Relaxed structures from a DFT study of Mg on Rh's site at the 1/2⟨110⟩ edge dislocation in Rh (Fm-3m)

They can include metastable forms and reference structures, such as a clean host or a free molecule. Learned potentials proposed many of the starting structures, and made any amorphous part.

The defect in the dipole's cell (MgRh743), relaxed in PBEsol with the first 506 atoms held:
744
Lattice="41.6992 0 0 0.0692 26.1953 2.3156 0 0 9.2623" pbc="T T T"
Rh 36.153 1.019 0.745
Rh 14 1.176 0.719
Rh 38.925 1.153 0.724
Rh 0.006 1.285 0.7
Rh 11.214 1.309 0.691
Rh 2.791 1.379 0.671
Rh 5.601 1.407 0.656
Rh 8.422 1.389 0.664
Rh 22.491 7.32 0.716
Rh 25.157 7.276 0.715
Rh 27.825 7.275 0.715
Rh 30.493 7.317 0.715
Rh 19.832 7.403 0.717
Rh 33.156 7.396 0.716
Rh 17.188 7.516 0.725
Rh 35.806 7.503 0.72
Rh 38.43 7.634 0.739
Rh 33.389 0.894 0.767
Rh 14.578 7.658 0.751
Rh 12.017 7.824 0.811
Rh 41.007 7.792 0.788
Rh 1.848 7.905 0.868
Rh 4.384 7.889 0.949
Rh 9.481 7.899 0.9
Rh 6.939 7.875 0.963
Rh 7.033 3.547 1.344
Rh 12.718 3.399 1.441
Rh 1.308 3.503 1.411
Rh 9.903 3.521 1.391
Rh 4.162 3.551 1.354
Rh 31.953 3.004 1.519
Rh 34.696 3.109 1.502
Rh 37.447 3.234 1.481
Rh 15.493 3.253 1.474
Rh 40.213 3.371 1.452
Rh 21.224 9.548 1.485
Rh 23.859 9.484 1.477
Rh 26.498 9.463 1.474
Rh 29.138 9.481 1.477
Rh 31.776 9.541 1.483
Rh 18.597 9.649 1.496
Rh 34.407 9.638 1.492
Rh 15.987 9.783 1.515
Rh 37.022 9.764 1.509
Rh 13.395 9.936 1.548
Rh 39.62 9.91 1.537
Rh 34.248 16.243 1.51
Rh 36.844 16.389 1.54
Rh 0.509 10.043 1.577
Rh 3.093 10.103 1.615
Rh 5.663 10.103 1.632
Rh 8.229 10.099 1.623
Rh 10.809 10.058 1.59
Rh 13.569 16.535 1.557
Rh 39.457 16.518 1.558
Rh 0.388 16.619 1.567
Rh 10.941 16.633 1.568
Rh 3.026 16.684 1.574
Rh 5.665 16.708 1.577
Rh 8.304 16.691 1.575
Rh 5.607 5.671 1.94
Rh 2.731 5.662 2.002
Rh 8.459 5.662 1.965
Rh 11.401 5.601 2.108
Rh 16.992 5.339 2.244
Rh 35.967 5.327 2.25
Rh 14.24 5.472 2.208
Rh 38.702 5.452 2.223
Rh 41.498 5.583 2.156
Rh 30.432 11.698 2.241
Rh 7.062 25.436 2.25
Rh 22.426 5.138 2.272
Rh 25.132 5.09 2.277
Rh 27.836 5.09 2.277
Rh 30.541 5.136 2.273
Rh 19.714 5.225 2.262
Rh 33.25 5.219 2.264
Rh 33.052 11.78 2.257
Rh 35.662 11.901 2.276
Rh 38.263 12.043 2.299
Rh 14.754 12.065 2.305
Rh 12.157 12.201 2.336
Rh 40.862 12.181 2.328
Rh 35.438 18.519 2.309
Rh 38.056 18.652 2.33
Rh 1.667 18.846 2.336
Rh 12.33 18.779 2.334
Rh 40.704 18.763 2.335
Rh 4.334 18.893 2.336
Rh 7.002 18.897 2.336
Rh 9.669 18.858 2.336
Rh 34.92 25 2.33
Rh 37.693 25.135 2.309
Rh 12.598 25.284 2.283
Rh 40.458 25.262 2.287
Rh 1.52 25.368 2.266
Rh 4.286 25.429 2.251
Rh 9.834 25.385 2.261
Rh 1.765 12.274 2.36
Rh 4.365 12.309 2.383
Rh 6.959 12.308 2.386
Rh 9.555 12.281 2.368
Rh 37.538 1.086 3.05
Rh 12.607 1.247 3.021
Rh 40.314 1.221 3.028
Rh 1.398 1.339 3
Rh 4.191 1.401 2.976
Rh 7.014 1.404 2.972
Rh 9.82 1.358 2.991
Rh 23.824 7.293 3.031
Rh 26.491 7.27 3.03
Rh 29.16 7.291 3.031
Rh 21.16 7.357 3.032
Rh 31.826 7.352 3.031
Rh 34.484 7.447 3.033
Rh 18.507 7.456 3.035
Rh 15.878 7.583 3.05
Rh 37.122 7.566 3.042
Rh 34.305 14.039 3.05
Rh 34.77 0.955 3.071
Rh 13.291 7.742 3.093
Rh 39.725 7.71 3.074
Rh 0.58 7.864 3.14
Rh 36.904 14.182 3.078
Rh 13.514 14.338 3.102
Rh 39.507 14.319 3.099
Rh 0.423 14.427 3.116
Rh 10.9 14.44 3.12
Rh 3.044 14.491 3.131
Rh 5.663 14.512 3.139
Rh 8.281 14.496 3.134
Rh 36.52 20.767 3.131
Rh 39.245 20.887 3.111
Rh 0.26 20.987 3.099
Rh 11.084 21.003 3.098
Rh 2.967 21.057 3.092
Rh 5.671 21.086 3.089
Rh 8.376 21.067 3.091
Rh 3.115 7.908 3.229
Rh 10.748 7.88 3.169
Rh 5.66 7.875 3.282
Rh 8.213 7.888 3.255
Rh 2.727 3.541 3.696
Rh 5.598 3.55 3.658
Rh 8.47 3.543 3.677
Rh 11.318 3.47 3.736
Rh 30.584 2.962 3.841
Rh 33.324 3.054 3.827
Rh 16.875 3.184 3.803
Rh 36.07 3.17 3.808
Rh 14.108 3.325 3.774
Rh 38.828 3.302 3.783
Rh 41.604 3.441 3.75
Rh 22.541 9.511 3.796
Rh 25.179 9.468 3.791
Rh 27.818 9.467 3.79
Rh 30.457 9.506 3.795
Rh 19.909 9.594 3.805
Rh 33.093 9.586 3.803
Rh 17.29 9.713 3.82
Rh 35.717 9.698 3.815
Rh 38.323 9.835 3.837
Rh 14.689 9.859 3.846
Rh 35.545 16.317 3.842
Rh 1.567 23.199 3.843
Rh 9.782 23.215 3.841
Rh 4.304 23.256 3.836
Rh 7.043 23.263 3.835
Rh 12.102 10.006 3.884
Rh 40.914 9.983 3.872
Rh 1.802 10.084 3.913
Rh 4.38 10.106 3.942
Rh 6.945 10.101 3.946
Rh 9.517 10.087 3.924
Rh 38.149 16.457 3.866
Rh 12.256 16.589 3.879
Rh 40.77 16.573 3.879
Rh 1.706 16.656 3.886
Rh 4.346 16.701 3.892
Rh 6.985 16.704 3.892
Rh 9.623 16.667 3.887
Rh 35.018 22.852 3.903
Rh 37.778 22.985 3.877
Rh 12.524 23.124 3.856
Rh 40.526 23.104 3.858
Rh 9.921 5.642 4.338
Rh 4.181 5.672 4.271
Rh 7.027 5.668 4.258
Rh 1.252 5.631 4.398
Rh 15.623 5.404 4.545
Rh 12.839 5.542 4.488
Rh 40.089 5.519 4.515
Rh 23.779 5.109 4.591
Rh 26.484 5.084 4.593
Rh 29.188 5.107 4.591
Rh 21.071 5.178 4.583
Rh 31.895 5.173 4.585
Rh 18.355 5.279 4.57
Rh 34.607 5.27 4.573
Rh 37.33 5.388 4.554
Rh 31.743 11.733 4.564
Rh 34.359 11.836 4.581
Rh 16.052 11.989 4.606
Rh 36.964 11.971 4.602
Rh 13.456 12.138 4.636
Rh 39.562 12.115 4.629
Rh 34.145 18.441 4.602
Rh 36.742 18.589 4.638
Rh 39.378 18.711 4.65
Rh 36.308 25.068 4.635
Rh 13.981 25.221 4.61
Rh 39.076 25.2 4.614
Rh 0.14 25.319 4.592
Rh 11.216 25.34 4.587
Rh 2.901 25.405 4.573
Rh 5.673 25.44 4.565
Rh 8.449 25.417 4.569
Rh 0.464 12.235 4.659
Rh 10.856 12.248 4.668
Rh 3.066 12.298 4.689
Rh 5.662 12.311 4.703
Rh 8.256 12.3 4.695
Rh 0.334 18.808 4.651
Rh 11.001 18.823 4.651
Rh 3 18.874 4.652
Rh 5.669 18.9 4.652
Rh 8.336 18.883 4.652
Rh 33.53 24.933 4.658
Rh 0.006 1.285 5.331
Rh 11.214 1.309 5.322
Rh 2.791 1.379 5.302
Rh 5.601 1.407 5.287
Rh 8.422 1.389 5.295
Rh 22.491 7.32 5.347
Rh 25.157 7.276 5.346
Rh 27.825 7.275 5.346
Rh 30.493 7.317 5.347
Rh 19.832 7.403 5.348
Rh 33.156 7.396 5.347
Rh 33.389 0.894 5.398
Rh 36.153 1.019 5.376
Rh 14 1.176 5.35
Rh 38.925 1.153 5.355
Rh 17.188 7.516 5.356
Rh 35.806 7.503 5.351
Rh 38.43 7.634 5.37
Rh 14.578 7.658 5.382
Rh 12.017 7.824 5.443
Rh 41.007 7.792 5.419
Rh 33.005 13.975 5.351
Rh 35.604 14.11 5.38
Rh 14.817 14.272 5.407
Rh 38.204 14.253 5.405
Rh 12.208 14.394 5.427
Rh 40.813 14.378 5.423
Rh 1.733 14.465 5.44
Rh 9.59 14.474 5.443
Rh 37.885 20.829 5.435
Rh 40.603 20.94 5.42
Rh 1.614 21.026 5.41
Rh 9.729 21.04 5.409
Rh 12.44 20.958 5.419
Rh 4.32 21.077 5.406
Rh 7.023 21.083 5.405
Rh 1.848 7.905 5.5
Rh 9.481 7.899 5.531
Rh 4.354 14.506 5.452
Rh 6.972 14.509 5.454
Rh 35.145 20.702 5.464
Rh 4.384 7.889 5.58
Rh 6.939 7.875 5.594
Rh 1.308 3.503 6.042
Rh 7.033 3.547 5.975
Rh 9.903 3.521 6.022
Rh 4.162 3.551 5.985
Rh 34.696 3.109 6.133
Rh 37.447 3.234 6.112
Rh 15.493 3.252 6.105
Rh 12.718 3.399 6.072
Rh 40.213 3.371 6.083
Rh 21.224 9.548 6.116
Rh 23.859 9.484 6.108
Rh 26.498 9.463 6.105
Rh 29.138 9.481 6.108
Rh 31.776 9.541 6.114
Rh 18.597 9.649 6.127
Rh 34.407 9.638 6.123
Rh 15.987 9.783 6.147
Rh 37.022 9.764 6.14
Rh 34.248 16.243 6.141
Rh 5.673 23.266 6.15
Rh 31.953 3.004 6.15
Rh 13.395 9.936 6.179
Rh 39.62 9.91 6.169
Rh 0.509 10.043 6.208
Rh 3.093 10.103 6.246
Rh 10.809 10.058 6.221
Rh 36.844 16.389 6.171
Rh 13.569 16.535 6.188
Rh 39.457 16.518 6.189
Rh 0.388 16.619 6.198
Rh 10.941 16.633 6.199
Rh 3.026 16.684 6.205
Rh 5.665 16.708 6.208
Rh 8.304 16.691 6.206
Rh 36.4 22.92 6.205
Rh 39.153 23.047 6.183
Rh 0.198 23.155 6.166
Rh 2.935 23.233 6.154
Rh 8.413 23.245 6.153
Rh 11.152 23.174 6.163
Rh 5.663 10.103 6.263
Rh 8.229 10.099 6.254
Rh 2.731 5.662 6.633
Rh 5.607 5.671 6.571
Rh 8.459 5.662 6.597
Rh 11.401 5.601 6.739
Rh 14.24 5.472 6.839
Rh 41.498 5.583 6.787
Rh 22.426 5.138 6.903
Rh 25.132 5.09 6.908
Rh 27.836 5.09 6.908
Rh 30.541 5.136 6.904
Rh 19.714 5.225 6.893
Rh 33.25 5.219 6.895
Rh 16.992 5.339 6.875
Rh 35.967 5.327 6.881
Rh 38.702 5.452 6.854
Rh 30.432 11.698 6.872
Rh 33.052 11.78 6.888
Rh 35.662 11.901 6.907
Rh 38.263 12.043 6.93
Rh 14.754 12.065 6.936
Rh 35.438 18.519 6.94
Rh 37.693 25.135 6.94
Rh 12.598 25.284 6.914
Rh 40.458 25.262 6.919
Rh 1.52 25.368 6.897
Rh 4.286 25.429 6.883
Rh 7.062 25.436 6.881
Rh 9.834 25.385 6.892
Rh 12.157 12.201 6.967
Rh 40.862 12.181 6.959
Rh 1.765 12.274 6.991
Rh 4.365 12.309 7.014
Rh 6.959 12.308 7.017
Rh 9.555 12.281 6.999
Rh 38.056 18.652 6.961
Rh 1.667 18.846 6.967
Rh 12.33 18.779 6.965
Rh 40.704 18.763 6.967
Rh 4.334 18.893 6.967
Rh 7.002 18.897 6.967
Rh 9.669 18.858 6.967
Rh 34.92 25 6.961
Rh 1.398 1.339 7.631
Rh 4.191 1.401 7.607
Rh 7.014 1.404 7.603
Rh 9.82 1.358 7.622
Rh 34.77 0.955 7.702
Rh 37.538 1.086 7.681
Rh 12.607 1.247 7.652
Rh 40.314 1.221 7.659
Rh 23.824 7.293 7.662
Rh 26.491 7.27 7.661
Rh 29.16 7.291 7.662
Rh 21.16 7.357 7.663
Rh 31.826 7.352 7.662
Rh 34.484 7.447 7.663
Rh 18.507 7.456 7.666
Rh 15.878 7.583 7.681
Rh 37.122 7.566 7.673
Rh 13.291 7.742 7.723
Rh 39.725 7.71 7.705
Rh 34.305 14.039 7.682
Rh 36.904 14.182 7.709
Rh 13.514 14.338 7.733
Rh 39.507 14.319 7.73
Rh 0.423 14.427 7.747
Rh 39.245 20.887 7.742
Rh 0.26 20.987 7.73
Rh 11.084 21.003 7.729
Rh 2.967 21.057 7.723
Rh 5.671 21.086 7.721
Rh 8.376 21.067 7.722
Rh 0.58 7.864 7.771
Rh 10.748 7.88 7.8
Rh 10.9 14.44 7.751
Rh 3.044 14.491 7.762
Rh 5.663 14.512 7.77
Rh 8.281 14.496 7.765
Rh 36.52 20.767 7.763
Rh 3.115 7.909 7.86
Rh 5.66 7.875 7.913
Rh 8.213 7.888 7.885
Rh 2.727 3.541 8.327
Rh 5.598 3.55 8.288
Rh 8.47 3.543 8.308
Rh 16.874 3.183 8.434
Rh 36.07 3.17 8.439
Rh 14.108 3.325 8.405
Rh 38.828 3.302 8.414
Rh 41.604 3.441 8.381
Rh 11.318 3.469 8.366
Rh 22.541 9.511 8.427
Rh 25.179 9.468 8.421
Rh 27.818 9.467 8.421
Rh 30.457 9.506 8.426
Rh 19.909 9.594 8.436
Rh 33.093 9.586 8.434
Rh 35.717 9.698 8.446
Rh 30.584 2.962 8.472
Rh 33.324 3.054 8.457
Rh 17.29 9.713 8.451
Rh 38.323 9.835 8.468
Rh 14.689 9.859 8.477
Rh 12.102 10.006 8.515
Rh 40.914 9.983 8.503
Rh 1.802 10.084 8.544
Rh 35.545 16.317 8.473
Rh 38.149 16.457 8.497
Rh 12.256 16.589 8.51
Rh 40.77 16.573 8.51
Rh 1.706 16.656 8.517
Rh 4.346 16.701 8.523
Rh 6.985 16.704 8.523
Rh 9.623 16.667 8.518
Rh 35.018 22.852 8.534
Rh 37.778 22.985 8.508
Rh 12.524 23.124 8.487
Rh 40.526 23.104 8.489
Rh 1.567 23.199 8.474
Rh 9.782 23.215 8.472
Rh 4.304 23.256 8.467
Rh 7.043 23.263 8.466
Rh 4.38 10.106 8.573
Rh 6.945 10.101 8.577
Rh 9.517 10.087 8.555
Rh 4.181 5.672 8.902
Rh 7.027 5.668 8.889
Rh 1.251 5.631 9.029
Rh 9.921 5.642 8.969
Rh 12.839 5.542 9.119
Rh 40.089 5.519 9.145
Rh 23.779 5.109 9.221
Rh 26.484 5.084 9.224
Rh 29.188 5.107 9.222
Rh 21.071 5.178 9.214
Rh 31.895 5.173 9.216
Rh 18.355 5.279 9.201
Rh 34.607 5.27 9.204
Rh 15.623 5.404 9.176
Rh 37.33 5.388 9.185
Rh 31.743 11.733 9.195
Rh 34.359 11.836 9.212
Rh 16.052 11.989 9.237
Rh 36.964 11.971 9.233
Rh 34.145 18.441 9.233
Rh 13.981 25.221 9.241
Rh 39.076 25.2 9.245
Rh 0.14 25.319 9.223
Rh 11.216 25.34 9.218
Rh 2.901 25.405 9.204
Rh 5.673 25.44 9.196
Rh 8.449 25.417 9.2
Rh 13.456 12.138 9.266
Rh 39.562 12.115 9.259
Rh 0.464 12.235 9.29
Rh 10.856 12.248 9.299
Rh 3.066 12.298 9.32
Rh 5.662 12.311 9.334
Rh 8.256 12.3 9.326
Rh 36.742 18.589 9.269
Rh 39.378 18.711 9.28
Rh 0.334 18.808 9.282
Rh 11.001 18.823 9.282
Rh 3 18.874 9.282
Rh 5.669 18.9 9.283
Rh 8.336 18.883 9.282
Rh 33.53 24.933 9.288
Rh 36.308 25.068 9.266
Rh 33.005 13.975 9.982
Rh 35.604 14.11 10.011
Rh 14.817 14.272 10.038
Rh 38.204 14.253 10.035
Rh 1.614 21.026 10.041
Rh 9.729 21.04 10.04
Rh 12.44 20.958 10.05
Rh 4.32 21.078 10.036
Rh 7.023 21.083 10.036
Rh 12.208 14.394 10.057
Rh 40.813 14.378 10.054
Rh 1.733 14.465 10.071
Rh 4.354 14.506 10.083
Rh 6.972 14.509 10.085
Rh 9.59 14.474 10.074
Rh 35.145 20.702 10.095
Rh 37.885 20.829 10.066
Rh 40.603 20.94 10.051
Rh 36.4 22.92 10.836
Rh 39.153 23.047 10.813
Rh 0.198 23.155 10.796
Rh 2.935 23.233 10.785
Rh 8.413 23.245 10.784
Rh 11.152 23.174 10.794
Rh 5.673 23.266 10.781
Rh 16.776 1.038 0.741
Rh 25.079 0.733 0.794
Rh 27.855 0.731 0.795
Rh 22.316 0.795 0.781
Rh 30.63 0.795 0.787
Rh 19.552 0.9 0.759
Rh 23.946 16.079 1.436
Rh 26.511 16.062 1.422
Rh 29.08 16.064 1.435
Rh 23.739 2.929 1.527
Rh 26.477 2.901 1.53
Rh 29.213 2.928 1.528
Rh 20.998 3.008 1.515
Rh 18.253 3.119 1.497
Rh 21.362 16.112 1.473
Rh 31.662 16.115 1.471
Rh 18.778 16.259 1.513
Rh 16.183 16.407 1.541
Rh 25.245 18.299 2.1
Rh 27.794 18.278 2.101
Rh 22.576 11.701 2.243
Rh 25.195 11.661 2.231
Rh 27.813 11.66 2.231
Rh 22.692 18.229 2.203
Rh 30.33 18.261 2.175
Rh 19.957 11.788 2.26
Rh 17.351 11.917 2.279
Rh 20.17 18.374 2.259
Rh 32.867 18.361 2.256
Rh 17.596 18.536 2.311
Rh 14.977 18.669 2.329
Rh 18.134 25.02 2.326
Rh 15.364 25.157 2.305
Rh 23.718 24.773 2.371
Rh 26.557 24.772 2.394
Rh 29.36 24.788 2.381
Rh 20.911 24.891 2.352
Rh 32.142 24.874 2.355
Rh 15.389 1.107 3.046
Rh 21.311 13.926 3.022
Rh 23.914 13.868 2.992
Rh 26.508 13.855 2.982
Rh 29.104 13.867 2.992
Rh 31.705 13.924 3.02
Rh 26.471 0.728 3.114
Rh 20.932 0.843 3.088
Rh 23.697 0.75 3.108
Rh 29.247 0.759 3.109
Rh 32.01 0.84 3.093
Rh 18.164 0.968 3.066
Rh 18.713 14.053 3.053
Rh 16.117 14.201 3.08
Rh 16.511 20.786 3.129
Rh 13.794 20.905 3.109
Rh 33.757 20.636 3.175
Rh 19.277 20.65 3.166
Rh 22.174 20.518 3.339
Rh 30.888 20.531 3.302
Rh 25.132 20.491 3.444
Rh 27.962 20.493 3.419
Rh 25.229 16.065 3.741
Rh 27.795 16.059 3.741
Rh 25.107 2.91 3.844
Rh 27.845 2.909 3.845
Rh 22.37 2.964 3.837
Rh 19.627 3.061 3.822
Rh 22.656 16.067 3.777
Rh 30.37 16.079 3.767
Rh 20.07 16.18 3.811
Rh 32.955 16.172 3.806
Rh 17.482 16.334 3.845
Rh 14.879 16.475 3.866
Rh 20.814 22.717 3.922
Rh 32.244 22.716 3.937
Rh 18.029 22.87 3.896
Rh 15.268 23.006 3.874
Rh 23.655 22.607 3.968
Rh 26.544 22.619 4.013
Rh 29.414 22.624 3.989
Rh 23.97 18.274 4.445
Rh 26.518 18.287 4.408
Rh 29.063 18.261 4.448
Rh 26.504 11.657 4.545
Rh 21.437 18.292 4.541
Rh 31.597 18.294 4.535
Rh 21.266 11.739 4.567
Rh 23.885 11.677 4.552
Rh 29.122 11.674 4.551
Rh 18.653 11.849 4.585
Rh 18.89 18.459 4.607
Rh 16.291 18.605 4.639
Rh 13.656 18.728 4.648
Rh 16.75 25.088 4.631
Rh 22.322 24.818 4.67
Rh 25.126 24.76 4.696
Rh 27.956 24.766 4.708
Rh 30.751 24.822 4.684
Rh 19.531 24.944 4.654
Rh 22.613 13.894 5.321
Rh 25.212 13.86 5.299
Rh 27.805 13.857 5.3
Rh 30.404 13.888 5.32
Rh 25.082 0.735 5.427
Rh 27.86 0.736 5.429
Rh 22.313 0.796 5.413
Rh 30.629 0.794 5.418
Rh 19.549 0.903 5.392
Rh 16.778 1.037 5.372
Rh 20.011 13.985 5.355
Rh 17.416 14.128 5.383
Rh 15.153 20.848 5.433
Rh 20.638 20.579 5.514
Rh 32.341 20.576 5.539
Rh 17.878 20.721 5.458
Rh 23.679 20.505 5.716
Rh 26.572 20.498 5.739
Rh 29.415 20.504 5.693
Rh 20.999 3.009 6.146
Rh 18.252 3.121 6.128
Rh 21.363 16.121 6.109
Rh 23.948 16.067 6.071
Rh 26.513 16.064 6.055
Rh 29.081 16.063 6.066
Rh 31.663 16.115 6.102
Rh 18.778 16.259 6.145
Rh 23.739 2.931 6.158
Rh 26.476 2.902 6.161
Rh 29.215 2.93 6.159
Rh 16.183 16.408 6.173
Rh 19.412 22.803 6.231
Rh 33.635 22.783 6.234
Rh 16.646 22.941 6.201
Rh 13.894 23.068 6.18
Rh 22.211 22.645 6.258
Rh 25.109 22.611 6.327
Rh 27.985 22.624 6.33
Rh 30.837 22.659 6.276
Rh 25.242 18.293 6.732
Rh 27.796 18.278 6.734
Rh 22.705 18.259 6.808
Rh 30.331 18.259 6.806
Rh 22.575 11.701 6.874
Rh 25.195 11.662 6.862
Rh 27.812 11.662 6.862
Rh 19.958 11.789 6.891
Rh 17.352 11.918 6.91
Rh 20.172 18.373 6.899
Rh 32.867 18.361 6.887
Rh 17.597 18.537 6.943
Rh 15.364 25.157 6.936
Rh 14.977 18.669 6.96
Rh 23.717 24.786 6.992
Rh 26.538 24.761 7.021
Rh 29.357 24.787 7.013
Rh 20.93 24.877 6.977
Rh 32.141 24.873 6.985
Rh 18.138 25.018 6.957
Rh 23.913 13.866 7.624
Rh 26.508 13.86 7.614
Rh 29.103 13.867 7.623
Rh 26.469 0.728 7.742
Rh 20.931 0.847 7.717
Rh 23.696 0.753 7.736
Rh 29.246 0.759 7.739
Rh 32.009 0.84 7.724
Rh 18.163 0.969 7.696
Rh 15.389 1.107 7.676
Rh 21.312 13.929 7.654
Rh 31.705 13.924 7.651
Rh 18.714 14.055 7.685
Rh 16.118 14.202 7.712
Rh 13.792 20.905 7.74
Rh 33.756 20.636 7.807
Rh 19.276 20.655 7.792
Rh 16.512 20.786 7.757
Rh 22.102 20.522 7.884
Rh 30.887 20.53 7.928
Rh 25.145 20.498 8.047
Rh 27.964 20.498 8.043
Rh 25.234 16.047 8.374
Rh 22.654 16.076 8.401
Rh 27.797 16.065 8.373
Rh 30.371 16.079 8.398
Rh 20.072 16.187 8.443
Rh 32.956 16.172 8.437
Rh 25.108 2.909 8.476
Rh 27.846 2.91 8.477
Rh 22.37 2.964 8.469
Rh 19.626 3.062 8.454
Rh 17.483 16.336 8.476
Rh 14.879 16.475 8.497
Rh 18.028 22.87 8.53
Rh 15.268 23.006 8.505
Rh 23.641 22.625 8.585
Rh 29.418 22.625 8.623
Rh 20.829 22.722 8.569
Rh 32.242 22.716 8.567
Rh 26.531 22.617 8.66
Rh 26.515 18.296 9.036
Rh 23.978 18.254 9.061
Rh 29.065 18.263 9.08
Rh 21.266 11.74 9.198
Rh 23.885 11.676 9.183
Rh 26.504 11.656 9.175
Rh 29.123 11.674 9.182
Rh 18.653 11.848 9.216
Rh 21.454 18.312 9.183
Rh 31.597 18.293 9.165
Rh 18.894 18.462 9.238
Rh 16.293 18.605 9.27
Rh 13.657 18.728 9.279
Rh 22.324 24.82 9.31
Rh 25.116 24.757 9.33
Rh 27.953 24.767 9.333
Rh 30.751 24.823 9.316
Rh 19.532 24.947 9.282
Rh 16.75 25.088 9.262
Rh 25.212 13.856 9.934
Rh 27.806 13.857 9.931
Rh 22.614 13.894 9.954
Rh 30.404 13.888 9.952
Rh 20.011 13.983 9.985
Rh 17.416 14.127 10.015
Rh 20.632 20.579 10.146
Rh 17.87 20.72 10.089
Rh 15.154 20.848 10.063
Rh 32.333 20.576 10.172
Mg 23.615 20.499 10.321
Rh 29.427 20.507 10.323
Rh 26.579 20.498 10.37
Rh 16.646 22.942 10.833
Rh 13.894 23.068 10.811
Rh 22.197 22.67 10.905
Rh 30.838 22.662 10.91
Rh 19.412 22.798 10.858
Rh 33.634 22.783 10.864
Rh 25.128 22.629 10.96
Rh 27.986 22.62 10.957
